Relaxed point defects in YB6 (Pm-3m)

Each is one defect in a periodic cell, named by the atoms that it adds and removes. Nearby atoms may have rearranged, and its site needn't be the most stable one. Unless it was free, the lattice is the bulk crystal's, which may come from another functional.

One interstitial H atom (B48HY8), relaxed in r2SCAN with the lattice free:
57
Lattice="-8.2156 0 0 0 0 8.1826 8.2156 8.2156 8.1825" pbc="T T T"
Y -4.122 0.011 0.153
Y -0.014 0.011 0.163
B -6.22 0.833 2.044
B -2.025 0.833 2.044
H -4.122 0.011 2.071
B -2.07 2.063 3.274
B 2.042 2.063 3.274
Y -0.014 0.011 3.911
Y -4.122 0.011 3.992
B -2.063 2.07 4.906
B 2.035 2.07 4.906
B -6.177 0.832 6.13
B -2.067 0.832 6.13
B -4.943 2.067 6.13
B -3.301 2.067 6.13
B -0.834 2.064 6.135
B 0.805 2.064 6.135
B -2.07 3.3 6.135
B 2.041 3.3 6.135
B -2.07 4.939 6.135
B 2.041 4.939 6.135
B -2.069 2.065 7.358
B 2.04 2.065 7.358
B 2.04 6.174 7.358
B 6.147 6.174 7.358
Y -0.014 4.119 8.247
Y 4.094 4.119 8.346
B -2.074 2.059 8.99
B 2.046 2.059 8.99
B 2.046 6.179 8.99
B 6.141 6.179 8.99
B -4.944 2.109 10.226
B -3.301 2.109 10.226
B -0.827 2.08 10.221
B 0.799 2.08 10.221
B -2.054 3.306 10.221
B 2.025 3.306 10.221
B -2.054 4.932 10.221
B 2.025 4.932 10.221
B 3.272 6.129 10.226
B 4.915 6.129 10.226
B -0.827 6.159 10.221
B 0.799 6.159 10.221
B 1.996 7.405 10.226
B 6.191 7.405 10.226
B 2.042 6.175 11.457
B 6.145 6.175 11.457
Y 4.094 4.119 12.093
Y -0.014 4.119 12.201
B 2.035 6.168 13.089
B 6.152 6.168 13.089
B -0.834 6.175 14.317
B 0.805 6.175 14.317
B 3.273 6.172 14.313
B 4.914 6.172 14.313
B 2.038 7.406 14.313
B 6.149 7.406 14.313
